Relaxed point defects in OsMg15Cl26Br6 (C2/m)

Each is one defect in a periodic cell, named by the atoms that it adds and removes. Nearby atoms may have rearranged, and its site needn't be the most stable one. Unless it was free, the lattice is the bulk crystal's, which may come from another functional.

Cl in place of one Mg atom (Br6Cl27Mg14Os, charge -2, atomic moments summing to 0.9 μB), loosely relaxed in r2SCAN+rVV10:
48
Lattice="8.4236 0 -5.9422 -4.2142 -7.3025 -5.9446 -4.2142 7.3025 -5.9446" pbc="T T T"
Cl 2.943 -1.216 -13.602
Cl -3.138 -1.863 -13.308
Cl -0.013 3.669 -13.279
Cl -0.06 0.053 -13.215
Cl -3.125 1.772 -13.235
Cl 3.147 1.929 -13.24
Cl 0.066 -3.656 -13.144
Mg -5.162 -1.845 -11.918
Mg -2.093 0.007 -11.915
Mg 1.03 1.817 -11.931
Mg -2.014 -3.649 -11.783
Cl 3.274 -3.609 -11.763
Mg 1.457 -2.064 -11.767
Mg 1.393 -5.131 -11.582
Cl -4.206 0.019 -10.617
Cl -1.259 -1.713 -10.535
Br -7.329 1.565 -10.451
Cl -1.044 1.895 -10.53
Cl 2.083 3.684 -10.54
Br 5.249 5.439 -10.398
Br 2.143 0.021 -10.337
Cl 1.066 -3.564 -9.798
Br -2.037 0.063 -7.566
Br -5.184 5.369 -7.456
Cl -1.913 -3.676 -7.394
Cl 4.236 -0.006 -7.262
Cl 1.124 1.903 -7.315
Cl -2.051 3.659 -7.299
Cl -2.123 7.211 -7.327
Cl 1.117 -1.787 -7.229
Mg -1.056 -5.427 -6.044
Mg 2.111 -3.649 -5.961
Mg -1.095 -1.905 -6
Mg 5.222 -1.804 -5.968
Mg -4.164 -0.116 -6.03
Mg 2.16 0.011 -5.979
Mg -0.97 1.829 -5.964
Os -4.148 7.213 -6.026
Mg -4.182 3.532 -5.908
Cl 0.055 -0.018 -4.682
Cl 6.475 0.016 -4.687
Cl 0.046 -3.676 -4.58
Cl 3.198 -1.848 -4.553
Cl -2.955 -1.59 -4.551
Cl 3.067 1.697 -4.562
Cl -3.094 1.811 -4.616
Cl 0.016 3.645 -4.573
Br -0.956 1.337 -1.768

Cl in place of one Os atom (Br6Cl27Mg15, charge +1), loosely relaxed in r2SCAN+rVV10:
48
Lattice="8.4236 0 -5.9422 -4.2142 -7.3025 -5.9446 -4.2142 7.3025 -5.9446" pbc="T T T"
Br 1.022 -1.708 -16.375
Br 1.023 1.693 -16.375
Cl -5.892 -0.01 -13.55
Cl -2.965 -1.89 -13.332
Cl 3.115 1.827 -13.252
Cl -2.966 1.869 -13.338
Cl 0.062 -3.747 -13.176
Cl 3.113 -1.841 -13.247
Cl 0.077 -0.009 -13.212
Cl 0.06 3.732 -13.186
Mg 4.201 -3.539 -11.874
Mg -2.034 -0.01 -11.924
Mg 4.205 -0.004 -11.879
Mg 4.204 3.525 -11.877
Cl 4.203 7.296 -11.879
Mg 1.03 -1.877 -11.828
Mg 1.03 1.864 -11.835
Mg 0.863 -5.536 -11.599
Mg 0.864 5.521 -11.607
Cl -4.161 -0.009 -10.656
Cl 2.147 -3.694 -10.486
Cl -1.058 -1.851 -10.517
Cl -1.059 1.838 -10.525
Cl 2.148 3.68 -10.493
Br 2.131 -0.005 -10.311
Br -2.151 -0.008 -7.511
Br 7.382 -1.705 -7.383
Br 7.377 1.69 -7.376
Cl -2.173 -3.697 -7.327
Cl 1.036 -1.852 -7.314
Cl 1.037 1.838 -7.306
Cl -2.17 3.679 -7.329
Cl 4.138 -0.007 -7.17
Mg -0.886 -5.539 -6.225
Mg -0.886 5.521 -6.221
Mg -1.046 -1.879 -5.994
Mg -1.047 1.863 -5.991
Mg 2.094 -3.661 -5.949
Mg 2.011 -0.01 -5.907
Mg 2.095 3.644 -5.937
Cl -0.083 -3.751 -4.647
Cl -3.128 -1.841 -4.567
Cl -0.094 -0.009 -4.612
Cl -3.129 1.829 -4.564
Cl -0.083 3.733 -4.64
Cl 2.941 -1.892 -4.5
Cl 2.942 1.872 -4.493
Cl 5.865 -0.009 -4.276

Cl in place of one Os atom (Br6Cl27Mg15, charge -1), loosely relaxed in r2SCAN+rVV10:
48
Lattice="8.4236 0 -5.9422 -4.2142 -7.3025 -5.9446 -4.2142 7.3025 -5.9446" pbc="T T T"
Br 3.068 -5.284 -13.481
Cl -0.098 3.558 -13.354
Cl -0.065 -3.614 -13.26
Cl -3.117 -1.827 -13.26
Cl -6.169 -0.046 -13.311
Cl 3.175 -1.749 -13.228
Cl 0.001 -0.002 -13.236
Cl 3.185 1.798 -13.238
Cl -3.169 1.856 -13.208
Mg 1.078 -5.366 -11.882
Mg -2.101 -3.627 -11.9
Mg -5.285 -1.783 -11.916
Mg 1.049 -1.824 -11.932
Mg -2.115 -0.011 -11.874
Mg -5.369 1.727 -11.914
Mg 1.055 1.813 -11.942
Mg -2.117 3.646 -11.861
Cl 2.792 6.729 -11.487
Cl 2.064 3.63 -10.621
Cl 2.08 -3.524 -10.524
Cl -1.042 -1.815 -10.532
Cl -4.154 0 -10.517
Cl -1.038 1.843 -10.55
Br 5.272 -5.436 -10.367
Br 2.108 0.026 -10.341
Cl 1.94 -6.742 -9.841
Br -5.133 5.348 -7.608
Br -2.027 -0.016 -7.516
Cl -2.047 -3.652 -7.327
Cl 1.114 -1.836 -7.293
Cl 4.218 0.012 -7.271
Cl 1.104 1.826 -7.324
Cl -2.029 3.601 -7.327
Mg 5.163 -1.996 -6.166
Mg -4.187 -3.675 -5.963
Mg -1.01 -1.877 -5.95
Mg -4.172 -0.012 -5.965
Mg 2.13 0.02 -5.935
Mg -0.982 1.846 -5.935
Mg -4.106 3.581 -5.889
Cl 0.049 -3.654 -4.576
Cl -3.111 -1.801 -4.617
Cl 3.241 -1.836 -4.621
Cl 0.047 -0.018 -4.611
Cl -3.094 1.717 -4.599
Cl 3.149 1.861 -4.602
Cl 0.092 3.638 -4.616
Br -3.01 5.272 -4.345

Cl in place of one Os atom (Br6Cl27Mg15, charge -3), loosely relaxed in r2SCAN+rVV10:
48
Lattice="8.4236 0 -5.9422 -4.2142 -7.3025 -5.9446 -4.2142 7.3025 -5.9446" pbc="T T T"
Br 3.009 -5.28 -13.443
Cl -6.044 -0.041 -13.302
Cl 3.114 1.623 -13.269
Cl -0.201 3.516 -13.326
Cl -0.049 -3.648 -13.194
Cl -3.12 -1.839 -13.232
Cl -0.017 -0.04 -13.239
Cl -3.166 1.836 -13.21
Cl 3.165 -1.798 -13.131
Mg 1.065 1.93 -12.017
Mg 4.211 -3.709 -11.87
Mg 1.039 -1.829 -11.876
Mg -2.088 0.026 -11.907
Mg 4.209 0.042 -11.885
Mg -5.319 1.756 -11.913
Mg 1.063 -5.469 -11.755
Mg -5.246 -1.762 -11.823
Cl 3.759 6.625 -11.679
Cl 2.107 3.721 -10.61
Cl 2.049 -3.586 -10.457
Cl -1.064 -1.817 -10.529
Cl -4.095 0.014 -10.489
Cl -1.022 1.827 -10.537
Br 2.054 0.051 -10.319
Cl 1.369 -7.109 -10.067
Br -6.878 -2.293 -9.961
Br 6.933 -2.525 -8.004
Br -2.053 0.012 -7.531
Cl -2.075 -3.645 -7.345
Cl 1.054 -1.806 -7.34
Cl 4.219 0.028 -7.259
Cl 1.044 1.813 -7.336
Cl -2.099 3.723 -7.276
Mg 2.128 -3.651 -5.97
Mg -1.027 -1.867 -5.96
Mg 2.104 3.654 -5.998
Mg -4.196 4.293 -5.973
Mg 5.735 -1.462 -5.905
Mg 2.134 -0.026 -5.911
Mg -1.068 1.875 -5.919
Cl 0.07 -3.676 -4.68
Cl -3.161 -1.774 -4.698
Cl 3.096 -1.877 -4.633
Cl -0.003 -0.016 -4.626
Cl -3.126 1.734 -4.637
Cl 3.003 1.903 -4.597
Cl 0.147 3.595 -4.622
Br -3.06 -5.335 -4.37

Cl in place of one Os atom (Br6Cl27Mg15, charge -2, atomic moments summing to 0.9 μB), relaxed in r2SCAN+rVV10:
48
Lattice="8.4236 0 -5.9422 -4.2142 -7.3025 -5.9446 -4.2142 7.3025 -5.9446" pbc="T T T"
Cl -3.115 -1.82 -13.251
Cl -6.15 -0.019 -13.306
Cl 3.167 1.714 -13.256
Cl -0.091 3.587 -13.295
Cl -0.029 -3.661 -13.22
Cl 3.168 -1.758 -13.245
Cl -0.014 -0.002 -13.241
Cl -3.185 1.916 -13.068
Mg 1.047 -1.848 -11.944
Mg -2.112 0.014 -11.874
Mg -5.363 1.736 -11.869
Mg 1.062 1.822 -11.947
Mg 1.192 -5.525 -11.766
Mg -2.07 3.683 -11.806
Cl 2.91 6.793 -11.482
Cl 2.104 3.607 -10.621
Cl 2.112 -3.522 -10.526
Cl -1.044 -1.812 -10.542
Cl -4.149 -0.027 -10.496
Cl -1.003 1.834 -10.514
Br 5.282 -5.385 -10.324
Br 2.101 0.005 -10.343
Cl 1.546 -6.698 -9.685
Br -5.277 5.05 -7.858
Br -5.361 -5.231 -7.594
Br -2.027 -0.022 -7.523
Cl -2.007 3.608 -7.367
Cl -2.039 -3.641 -7.313
Cl 1.126 -1.819 -7.278
Cl 4.223 0.035 -7.264
Cl 1.092 1.818 -7.347
Mg 5.348 -1.914 -6.177
Mg -4.196 -3.682 -5.977
Mg -4.184 -0.018 -5.974
Mg -0.987 1.856 -5.954
Mg -4.151 3.666 -6.003
Mg 2.119 3.671 -5.986
Mg -1.074 5.522 -5.988
Mg -0.996 -1.874 -5.937
Mg 2.151 0.027 -5.916
Cl -3.113 1.75 -4.665
Cl 0.065 -3.648 -4.59
Cl -3.127 -1.794 -4.649
Cl 3.286 -1.817 -4.624
Cl 0.033 -0.004 -4.617
Cl 3.044 1.901 -4.603
Cl 0.085 3.649 -4.643
Br -2.965 5.202 -4.341

Br in place of one Mg atom (Br7Cl26Mg14Os, charge +1), loosely relaxed in r2SCAN+rVV10:
48
Lattice="8.4236 0 -5.9422 -4.2142 -7.3025 -5.9446 -4.2142 7.3025 -5.9446" pbc="T T T"
Br 0.988 1.416 -16.294
Cl 2.867 -1.315 -13.543
Cl 0.054 -3.687 -13.3
Cl -3.137 -1.82 -13.286
Cl -0.146 0.108 -13.282
Cl -3.239 1.846 -13.264
Cl 3.093 1.877 -13.261
Cl -0.074 3.66 -13.266
Cl -6.384 -0.064 -13.169
Mg 1.014 -1.717 -12.08
Mg -2.064 -3.646 -11.922
Mg -2.132 0.009 -11.878
Mg 0.989 1.861 -11.88
Mg 0.959 5.412 -11.865
Os 4.209 7.166 -11.884
Mg -5.206 1.775 -11.834
Cl 2.183 -3.623 -10.637
Cl -1.007 -1.849 -10.594
Cl -4.188 -0.049 -10.531
Cl -1.121 1.853 -10.524
Cl 2.059 3.654 -10.53
Br 2.067 0.002 -10.36
Br 5.193 5.367 -10.396
Br -2.07 -0.004 -7.482
Br -5.199 5.376 -7.44
Cl 4.192 -0.041 -7.295
Cl 1.118 1.85 -7.305
Cl -2.061 3.653 -7.307
Cl -2.166 -3.634 -7.218
Cl 1.009 -1.846 -7.238
Br -4.203 -3.485 -5.969
Mg -4.218 -0.012 -5.956
Mg 5.205 1.782 -5.98
Mg -0.996 1.857 -5.958
Mg -0.961 5.406 -5.961
Mg 2.06 -3.646 -5.909
Mg 2.129 0.01 -5.949
Mg -4.213 3.48 -5.949
Mg -1.017 -1.719 -5.762
Cl 6.382 -0.059 -4.655
Cl 3.231 1.848 -4.56
Cl -3.101 1.866 -4.583
Cl 0.067 3.651 -4.564
Cl -0.058 -3.68 -4.531
Cl 3.133 -1.818 -4.544
Cl 0.133 0.105 -4.549
Cl -2.887 -1.337 -4.306
Br -0.969 1.426 -1.523

Br in place of one Mg atom (Br7Cl26Mg14Os, charge +3), loosely relaxed in r2SCAN+rVV10:
48
Lattice="8.4236 0 -5.9422 -4.2142 -7.3025 -5.9446 -4.2142 7.3025 -5.9446" pbc="T T T"
Br 1.026 1.498 -16.37
Cl 2.965 -1.518 -13.432
Cl 0.085 -3.665 -13.274
Cl -3.117 -1.817 -13.312
Cl -0.08 0.085 -13.308
Cl 3.089 1.827 -13.271
Cl -0.046 3.65 -13.288
Mg 0.958 -1.702 -11.996
Mg -2.08 -3.647 -11.911
Mg -2.117 0.009 -11.906
Mg 4.214 0.054 -11.868
Mg -5.114 1.827 -11.931
Mg 0.982 1.853 -11.865
Mg 4.202 3.439 -11.876
Br 4.146 -3.51 -11.796
Mg 0.895 5.375 -11.849
Cl -1.051 -1.838 -10.57
Cl -4.267 -0.025 -10.579
Cl 2.156 -3.657 -10.522
Cl -1.131 1.842 -10.543
Cl 2.084 3.679 -10.548
Br 5.154 5.444 -10.399
Br 2.081 -0.007 -10.344
Br -2.09 -0.002 -7.466
Br -5.162 5.434 -7.457
Cl 1.024 -5.456 -7.387
Cl 1.029 -1.837 -7.254
Cl 4.245 -0.045 -7.282
Cl 1.119 1.843 -7.289
Cl -2.107 3.669 -7.276
Cl -2.2 7.224 -7.275
Cl -2.275 -3.615 -7.198
Mg 5.119 1.799 -5.978
Mg -0.992 1.858 -5.958
Mg -0.901 5.375 -5.996
Os -4.194 7.205 -5.986
Mg 2.08 -3.643 -5.926
Mg 2.112 0.008 -5.937
Mg -0.979 -1.713 -5.816
Cl 6.454 -0.03 -4.691
Cl -0.068 -3.676 -4.568
Cl 0.045 3.658 -4.552
Cl 3.12 -1.812 -4.528
Cl 0.078 0.088 -4.513
Cl -3.094 1.839 -4.54
Cl 3.208 1.839 -4.533
Cl -2.952 -1.492 -4.351
Br -0.86 1.549 -1.554

Br in place of one Mg atom (Br7Cl26Mg14Os, charge -1), loosely relaxed in r2SCAN+rVV10:
48
Lattice="8.4236 0 -5.9422 -4.2142 -7.3025 -5.9446 -4.2142 7.3025 -5.9446" pbc="T T T"
Br 1.056 -1.804 -16.263
Cl 2.921 -1.102 -13.394
Cl -3.141 -1.809 -13.282
Cl -0.029 -3.673 -13.238
Cl -6.365 -0.06 -13.215
Cl -0.054 0.056 -13.158
Cl -3.095 1.786 -13.226
Cl 0.009 3.664 -13.183
Cl 3.167 1.936 -13.118
Mg -2.07 -3.647 -11.908
Mg -5.205 -1.816 -11.918
Mg -2.115 3.649 -11.871
Mg 1.094 -1.865 -11.824
Mg -2.101 0.017 -11.843
Mg 1.044 1.854 -11.816
Mg 1.036 5.469 -11.805
Mg 1.028 -5.43 -11.742
Mg 4.292 -0.005 -11.747
Mg 4.244 3.585 -11.741
Cl -4.193 -0.001 -10.557
Cl -1.101 -1.823 -10.539
Cl -1.06 1.879 -10.471
Cl 1.854 -3.657 -10.393
Cl 2.089 3.686 -10.417
Br 2.111 0.035 -10.237
Cl -1.721 -3.696 -7.474
Br -5.07 -3.606 -7.496
Br -2.098 0.033 -7.515
Br -5.201 5.366 -7.38
Cl 1.137 -1.823 -7.268
Cl 1.111 1.834 -7.325
Cl -2.088 3.663 -7.257
Cl 4.222 -0.008 -7.225
Mg -1.062 -5.427 -5.985
Mg -1.097 -1.934 -5.989
Mg -0.984 1.819 -5.996
Mg 2.116 -0.019 -5.932
Os -4.161 7.237 -5.927
Cl 0.07 3.642 -4.681
Cl -3.081 -1.78 -4.625
Cl 0.018 -0.021 -4.647
Cl 6.436 -0.016 -4.601
Cl 3.099 1.783 -4.551
Br -3.21 -5.532 -4.534
Cl 0.046 -3.668 -4.548
Cl 3.173 -1.82 -4.513
Cl -3.041 1.839 -4.509
Br -1.033 1.24 -1.601

Br in place of one Mg atom (Br7Cl26Mg14Os, charge -3), relaxed in r2SCAN+rVV10:
48
Lattice="8.4236 0 -5.9422 -4.2142 -7.3025 -5.9446 -4.2142 7.3025 -5.9446" pbc="T T T"
Br 1.006 1.795 -16.348
Cl -3.849 0.53 -13.898
Cl 0.43 3.7 -13.359
Br 3.151 -5.463 -13.338
Cl 0.068 -3.692 -13.189
Cl 3.126 -1.818 -13.205
Cl 0.04 0.008 -13.234
Cl 3.188 1.817 -13.193
Mg -5.068 -1.62 -12.223
Mg -2.109 0.513 -12.111
Os 4.123 -7.267 -11.832
Mg 1.036 -5.499 -11.763
Mg -2.067 -3.678 -11.765
Mg 4.257 -3.59 -11.818
Mg 1.004 -1.835 -11.812
Mg 0.999 1.942 -11.834
Mg 0.938 5.443 -11.815
Cl -4.095 0.051 -10.653
Cl 2.113 -3.653 -10.472
Cl -1.033 -1.883 -10.51
Cl 2.19 3.684 -10.471
Br -7.349 -1.73 -10.437
Br 2.199 -0.006 -10.333
Cl -0.76 1.544 -10.293
Cl 0.866 -1.411 -7.401
Br -2.148 0.077 -7.446
Cl 1.233 5.095 -7.374
Cl -2.105 -3.589 -7.323
Cl 4.205 0.052 -7.256
Cl -2.07 3.72 -7.325
Cl -2.387 -7.225 -7.202
Cl 1.108 1.848 -7.207
Br 1.66 -4.339 -6.665
Mg -0.67 -5.298 -6.174
Mg -4.19 3.68 -5.964
Mg -0.93 -1.848 -5.88
Mg 2.091 -0.074 -5.884
Mg -4.196 0.04 -5.933
Mg -0.996 1.924 -5.941
Cl -3.168 -1.725 -4.593
Cl 6.316 -0.029 -4.58
Cl -3.106 1.901 -4.579
Cl -0.025 3.738 -4.566
Cl 3.176 -1.725 -4.525
Cl -0.043 0.097 -4.518
Cl 3.125 1.837 -4.536
Cl -0.444 -3.577 -4.324
Br -1.035 -1.73 -1.459

Br in place of one Mg atom (Br7Cl26Mg14Os, charge -2, atomic moments summing to 0.9 μB), loosely relaxed in r2SCAN+rVV10:
48
Lattice="8.4236 0 -5.9422 -4.2142 -7.3025 -5.9446 -4.2142 7.3025 -5.9446" pbc="T T T"
Br 1.026 1.634 -16.353
Cl 2.617 -0.893 -13.824
Cl 0.033 -3.702 -13.262
Cl -3.179 -1.855 -13.298
Cl -0.218 0.118 -13.27
Cl 3.101 2.058 -13.307
Cl -0.038 3.681 -13.263
Cl -6.408 -0.033 -13.209
Cl -3.132 1.768 -13.209
Br 3.873 -3.054 -12.105
Mg 1.495 -2.119 -11.987
Mg 1.044 1.773 -12.001
Mg -2.068 -3.637 -11.868
Mg -2.097 -0.011 -11.85
Mg 4.216 3.513 -11.858
Mg -2.105 3.619 -11.885
Mg 1.003 5.427 -11.86
Os 4.204 7.254 -11.888
Mg 1.039 -5.465 -11.761
Cl -1.125 -1.818 -10.583
Cl -4.201 -0.006 -10.597
Cl -1.026 1.865 -10.506
Cl -4.133 3.616 -10.461
Cl 2.055 3.63 -10.517
Br 2.139 -0.052 -10.423
Br 5.199 5.444 -10.427
Cl 1.486 -3.803 -10.15
Br -2.086 -0.026 -7.51
Br 7.311 1.489 -7.497
Cl -1.655 -3.688 -7.441
Br -5.199 5.441 -7.397
Cl 1.129 -1.825 -7.255
Cl 1.079 1.873 -7.329
Cl -2.059 3.66 -7.31
Cl 4.204 -0.021 -7.243
Mg -1.043 -5.432 -5.974
Mg -4.193 -0.529 -6.045
Mg 2.115 -0.007 -5.979
Mg -0.995 5.454 -5.97
Mg -1.056 -1.92 -5.902
Mg -1.033 1.821 -5.934
Cl 6.398 -0.07 -4.612
Cl 0.117 0.045 -4.635
Cl 3.052 1.739 -4.582
Cl -3.108 1.85 -4.613
Cl 0.014 3.657 -4.578
Cl 3.173 -1.842 -4.538
Cl -2.699 -1.382 -4.254

Br in place of one Os atom (Br7Cl26Mg15, charge +1), relaxed in r2SCAN+rVV10:
48
Lattice="8.4236 0 -5.9422 -4.2142 -7.3025 -5.9446 -4.2142 7.3025 -5.9446" pbc="T T T"
Cl -5.81 0.001 -13.584
Cl -2.945 -1.883 -13.333
Cl 3.113 1.827 -13.259
Cl -2.949 1.882 -13.329
Cl 0.063 -3.728 -13.171
Cl 3.117 -1.829 -13.249
Cl 0.079 -0.001 -13.213
Cl 0.058 3.732 -13.179
Mg 4.21 -3.521 -11.879
Mg -2.023 0 -11.913
Mg 4.205 0.001 -11.888
Mg 1.036 -1.862 -11.821
Mg 1.033 1.865 -11.832
Mg 0.856 -5.522 -11.602
Mg 0.856 5.527 -11.611
Cl -4.153 -0.003 -10.654
Cl 2.154 -3.69 -10.492
Cl -1.05 -1.846 -10.511
Cl -1.05 1.848 -10.515
Cl 2.151 3.693 -10.505
Br -7.351 -1.763 -10.393
Br -7.348 1.758 -10.384
Br 2.138 0.004 -10.302
Br -2.147 -0.001 -7.522
Br 7.34 -1.758 -7.449
Br 7.343 1.766 -7.439
Cl -2.161 -3.691 -7.328
Cl 1.043 -1.843 -7.32
Cl 1.044 1.846 -7.322
Cl -2.162 3.692 -7.34
Cl 4.143 0.004 -7.177
Mg -0.864 -5.525 -6.219
Mg -0.863 5.523 -6.229
Mg -1.039 -1.865 -6.002
Mg -1.041 1.867 -6.011
Mg -4.218 3.524 -5.952
Mg 2.103 -3.648 -5.943
Mg 2.015 0.002 -5.918
Br 8.414 0.002 -5.939
Mg 2.104 3.651 -5.943
Cl -0.065 -3.732 -4.652
Cl -0.069 3.732 -4.659
Cl -3.119 -1.821 -4.577
Cl -0.088 0.003 -4.62
Cl -3.124 1.829 -4.587
Cl 2.94 -1.878 -4.5
Cl 2.939 1.883 -4.495
Cl 5.803 0.001 -4.246

Br in place of one Os atom (Br7Cl26Mg15, charge +3), loosely relaxed in r2SCAN+rVV10:
48
Lattice="8.4236 0 -5.9422 -4.2142 -7.3025 -5.9446 -4.2142 7.3025 -5.9446" pbc="T T T"
Br 1.004 -1.775 -16.249
Br 1.005 1.775 -16.249
Cl -0.009 -3.631 -13.306
Cl -3.138 -1.806 -13.302
Cl 3.102 -1.803 -13.284
Cl -3.139 1.806 -13.301
Cl 3.102 1.806 -13.284
Cl -0.013 3.631 -13.306
Cl -6.426 0.002 -13.245
Cl -0.007 0 -13.219
Mg -2.109 -3.649 -11.888
Mg 4.207 -3.43 -11.886
Mg -5.085 -1.916 -11.895
Mg 1.005 -1.827 -11.855
Mg -2.08 0 -11.862
Mg 1.004 1.829 -11.854
Mg -5.085 1.916 -11.893
Mg 4.207 3.438 -11.887
Cl 2.126 -3.723 -10.58
Cl -4.265 -0.001 -10.58
Cl 2.124 3.727 -10.581
Cl -1.086 -1.862 -10.527
Cl -1.088 1.862 -10.528
Br 2.115 0.001 -10.33
Br -2.127 0.002 -7.508
Cl 1.08 -1.866 -7.304
Cl 1.082 1.867 -7.303
Cl -2.133 -3.722 -7.245
Cl 4.255 0.001 -7.247
Cl -2.132 3.725 -7.249
Mg -1.012 -1.821 -5.977
Mg 2.068 0 -5.97
Mg -1.011 1.824 -5.978
Mg 2.103 -3.652 -5.942
Mg 5.079 -1.916 -5.939
Mg -4.215 0.002 -5.944
Br 8.419 -0.001 -5.944
Mg 5.081 1.917 -5.936
Cl 0.001 0.002 -4.606
Cl 6.416 0.004 -4.585
Cl 0.001 -3.628 -4.528
Cl -3.108 -1.805 -4.546
Cl 3.131 -1.804 -4.533
Cl -3.109 1.81 -4.548
Cl 3.13 1.805 -4.533
Cl 0.003 3.629 -4.528
Br -1.012 -1.772 -1.586
Br -1.012 1.778 -1.585

Br in place of one Os atom (Br7Cl26Mg15, charge -1), relaxed in r2SCAN+rVV10:
48
Lattice="8.4236 0 -5.9422 -4.2142 -7.3025 -5.9446 -4.2142 7.3025 -5.9446" pbc="T T T"
Br 1.104 1.932 -16.242
Cl -5.686 -0.167 -13.464
Br 2.972 5.235 -13.529
Cl -3.087 -1.9 -13.162
Cl 3.117 -1.817 -13.165
Cl -0.015 -0.04 -13.176
Cl 3.108 1.749 -13.212
Cl -3.124 1.826 -13.194
Cl -0.084 3.627 -13.206
Cl -0.049 -3.699 -13.129
Mg 4.187 0.01 -11.884
Mg 1.016 1.856 -11.88
Mg -2.104 3.637 -11.856
Mg 4.176 3.701 -11.919
Mg -2.119 -3.691 -11.81
Mg 4.226 -3.606 -11.753
Mg -5.258 -1.906 -11.775
Mg 1.012 -1.866 -11.819
Mg -2.098 -0.02 -11.839
Mg -5.255 1.806 -11.81
Mg 1.087 5.504 -11.848
Mg 0.945 -5.582 -11.646
Cl 2.065 -3.677 -10.453
Cl -4.168 -0.031 -10.481
Cl -1.069 1.814 -10.483
Cl 2.062 3.623 -10.496
Cl -1.074 -1.872 -10.449
Br 2.076 -0.007 -10.29
Br 6.947 2.153 -7.636
Br -2.124 -0.019 -7.538
Cl -2.09 -3.633 -7.269
Cl 1.056 -1.872 -7.324
Cl 4.136 0.016 -7.262
Cl 1.073 1.834 -7.294
Cl -2.061 3.65 -7.327
Mg -1.043 -1.874 -5.964
Mg 2.076 -0.047 -5.963
Mg -1.066 1.838 -6.016
Cl -0.055 -0.032 -4.709
Cl -3.159 1.816 -4.662
Cl 0.05 -3.64 -4.576
Cl 3.12 -1.841 -4.581
Cl -3.141 -1.737 -4.59
Cl 6.201 -0.029 -4.53
Cl 3.036 1.78 -4.482
Cl 0.017 3.568 -4.539
Br -3.16 5.463 -4.465
Br 0.538 0.798 -1.625

Br in place of one Os atom (Br7Cl26Mg15, charge -3), loosely relaxed in r2SCAN+rVV10:
48
Lattice="8.4236 0 -5.9422 -4.2142 -7.3025 -5.9446 -4.2142 7.3025 -5.9446" pbc="T T T"
Cl -4.978 0.001 -13.926
Br 2.898 -5.115 -13.535
Br 2.898 5.121 -13.534
Cl 3.096 -1.747 -13.156
Cl -0.014 0 -13.224
Cl 3.096 1.752 -13.154
Cl -0.081 -3.683 -13.147
Cl -0.082 3.683 -13.143
Mg -2.272 -0.003 -12.137
Mg 0.955 -1.859 -11.862
Mg 4.174 0.002 -11.875
Mg 0.954 1.86 -11.859
Mg 1.08 -5.526 -11.837
Mg -2.121 -3.675 -11.799
Mg 4.148 -3.683 -11.822
Mg -2.122 3.672 -11.794
Mg 4.148 3.687 -11.822
Mg 1.078 5.527 -11.832
Cl -4.266 0 -10.674
Cl 2.017 -3.606 -10.457
Cl -1.117 -1.78 -10.504
Cl -1.118 1.782 -10.501
Cl 2.017 3.608 -10.455
Br 2.029 0 -10.293
Br 5.385 -5.042 -10.091
Br 5.389 5.047 -10.095
Br -2.097 0 -7.489
Cl 1.273 -5.249 -7.343
Cl -2.132 -3.646 -7.312
Cl 1.032 -1.785 -7.272
Cl 4.121 0 -7.284
Cl 1.033 1.782 -7.275
Cl -2.133 3.648 -7.313
Cl 1.273 5.247 -7.348
Mg -1.436 -5.745 -6.184
Mg -1.438 5.749 -6.188
Mg -1.044 -1.885 -5.891
Mg 2.08 0 -5.891
Mg -1.043 1.886 -5.891
Cl 0.04 -3.627 -4.599
Cl 3.121 -1.844 -4.58
Cl -3.174 -1.724 -4.618
Cl -0.026 -0.001 -4.562
Cl 6.165 0.002 -4.55
Cl -3.173 1.725 -4.618
Cl 3.124 1.843 -4.583
Cl 0.046 3.621 -4.598
Br 0.792 0.003 -0.566

Br in place of one Os atom (Br7Cl26Mg15, charge +2, atomic moments summing to 0.8 μB), loosely relaxed in r2SCAN+rVV10:
48
Lattice="8.4236 0 -5.9422 -4.2142 -7.3025 -5.9446 -4.2142 7.3025 -5.9446" pbc="T T T"
Br 0.979 1.765 -16.287
Br 1.177 -2.057 -16.115
Cl -0.084 -3.581 -13.286
Cl -3.191 -1.797 -13.258
Cl 3.093 -1.715 -13.268
Cl -3.148 1.811 -13.29
Cl -0.01 3.648 -13.286
Cl -6.438 -0.016 -13.216
Cl -0.021 0.022 -13.222
Cl 3.125 1.854 -13.238
Mg 0.994 -1.802 -11.857
Mg -2.098 0.003 -11.864
Mg 1.014 1.845 -11.856
Mg -5.122 1.891 -11.897
Mg -5.147 -1.938 -11.803
Mg 4.26 3.475 -11.795
Cl 2.095 -3.673 -10.584
Cl -4.25 0.017 -10.554
Cl 2.107 3.729 -10.556
Cl -1.096 -1.84 -10.52
Cl -1.089 1.868 -10.527
Br 2.102 0.022 -10.317
Br -2.11 -0.018 -7.515
Cl -2.115 -3.727 -7.275
Cl 1.081 -1.866 -7.304
Cl 4.242 -0.015 -7.277
Cl 1.088 1.843 -7.311
Cl -2.102 3.675 -7.248
Mg -4.268 -3.472 -6.037
Mg -1.022 -1.842 -5.976
Mg 2.09 -0.001 -5.967
Mg -1.002 1.805 -5.974
Mg 5.14 1.94 -6.028
Mg 2.103 -3.65 -5.943
Mg 5.115 -1.889 -5.935
Mg -4.216 0.001 -5.945
Br 8.422 0.001 -5.943
Mg 2.104 3.652 -5.943
Cl -3.133 -1.853 -4.594
Cl 0.013 -0.02 -4.61
Cl 6.43 0.018 -4.615
Cl -3.102 1.718 -4.564
Cl 3.183 1.798 -4.574
Cl 0.002 -3.645 -4.546
Cl 3.14 -1.809 -4.542
Cl 0.077 3.582 -4.546
Br -1.185 2.059 -1.717
Br -0.987 -1.763 -1.546
